Relaxed structures: Fm-3m Au(111) on Pnnm NiSb2(010)

8 cells of Au(111) on 3 of NiSb2(010), with [1-21] along [100]; the film is strained by +2.7% and −0.7% in the plane and −1.4% along its normal. The learned potential PET-MAD placed the film on the substrate, for up to three pairs of terminations. DFT then relaxed up to 6 Å on each side of the interface, with the rest of the substrate held and the rest of the film rigid, and the same atoms of each slab alone.

The interface (Au40Ni12Sb24), relaxed in r2SCAN+rVV10:
76
Lattice="0 5.172 0 -11.5439 0 0 0 0 35.84" pbc="T T F"
Sb -7.698 3.718 6.546
Sb -3.85 3.718 6.546
Sb -0.002 3.718 6.546
Ni -9.622 2.536 7.652
Ni -5.774 2.536 7.652
Ni -1.926 2.536 7.652
Sb -7.696 0.966 8.178
Sb -3.848 0.966 8.178
Sb 0 0.966 8.178
Sb -9.621 3.743 9.775
Sb -5.773 3.743 9.775
Sb -1.925 3.743 9.775
Ni -7.697 0.005 10.62
Ni -3.849 0.005 10.62
Ni -0.001 0.005 10.62
Sb -9.62 1.45 11.494
Sb -5.772 1.45 11.494
Sb -1.924 1.45 11.494
Sb -11.543 4.039 12.871
Sb -7.693 4.049 12.883
Sb -3.849 4.05 12.883
Ni -9.611 2.6 13.745
Ni -1.93 2.601 13.744
Ni -5.77 2.605 13.759
Sb -11.542 1.164 14.603
Sb -7.692 1.165 14.63
Sb -3.847 1.165 14.629
Sb -1.943 3.71 16.046
Sb -5.766 3.766 16.037
Sb -9.594 3.704 16.052
Ni -7.691 0.004 16.849
Ni -11.541 5.132 16.771
Ni -3.843 0.008 16.851
Sb -9.672 1.3 17.727
Sb -1.862 1.314 17.72
Sb -5.769 1.435 17.725
Au -11.522 5.073 19.587
Au -2.989 4.932 19.681
Au -8.476 4.968 19.69
Au -7.184 2.414 19.914
Au -4.281 2.385 19.906
Au -5.728 4.885 19.891
Au -10.068 2.627 19.987
Au -1.389 2.604 19.988
Au -11.499 1.628 22.238
Au -8.611 1.575 22.229
Au -2.845 1.563 22.228
Au -4.245 4.139 22.221
Au -7.208 4.151 22.224
Au -10.08 4.283 22.178
Au -1.372 4.276 22.176
Au -5.727 1.529 22.256
Au -10.055 0.704 24.547
Au -7.169 0.704 24.547
Au -4.283 0.704 24.547
Au -1.397 0.704 24.547
Au -11.498 3.29 24.547
Au -8.612 3.29 24.547
Au -5.726 3.29 24.547
Au -2.84 3.29 24.547
Au -10.055 2.413 26.881
Au -7.169 2.413 26.881
Au -4.283 2.413 26.881
Au -1.397 2.413 26.881
Au -11.498 4.999 26.881
Au -8.612 4.999 26.881
Au -5.726 4.999 26.881
Au -2.84 4.999 26.881
Au -11.496 1.542 29.269
Au -8.61 1.542 29.269
Au -5.724 1.542 29.269
Au -2.838 1.542 29.269
Au -10.053 4.128 29.269
Au -7.167 4.128 29.269
Au -4.281 4.128 29.269
Au -1.395 4.128 29.269

The strained slab of Fm-3m Au(111) alone (Au40), relaxed in r2SCAN+rVV10:
40
Lattice="0 5.172 0 -11.5439 0 0 0 0 23.04" pbc="T T F"
Au -10.046 2.492 6.848
Au -7.16 2.484 6.849
Au -4.275 2.482 6.848
Au -1.389 2.49 6.848
Au -11.49 5.078 6.849
Au -8.604 5.075 6.849
Au -5.718 5.067 6.849
Au -2.831 5.073 6.849
Au -11.492 1.596 9.2
Au -8.607 1.594 9.2
Au -5.72 1.591 9.2
Au -2.834 1.593 9.2
Au -10.049 4.182 9.2
Au -7.163 4.178 9.2
Au -4.277 4.178 9.2
Au -1.391 4.181 9.2
Au -10.051 0.702 11.522
Au -7.165 0.702 11.522
Au -4.279 0.702 11.522
Au -1.393 0.702 11.522
Au -11.494 3.288 11.522
Au -8.608 3.288 11.522
Au -5.722 3.288 11.522
Au -2.836 3.288 11.522
Au -10.05 2.411 13.857
Au -7.164 2.411 13.857
Au -4.278 2.411 13.857
Au -1.392 2.411 13.857
Au -11.493 4.997 13.857
Au -8.607 4.997 13.857
Au -5.721 4.997 13.857
Au -2.835 4.997 13.857
Au -11.492 1.54 16.245
Au -8.606 1.54 16.245
Au -5.72 1.54 16.245
Au -2.834 1.54 16.245
Au -10.049 4.126 16.245
Au -7.163 4.126 16.245
Au -4.277 4.126 16.245
Au -1.391 4.126 16.245
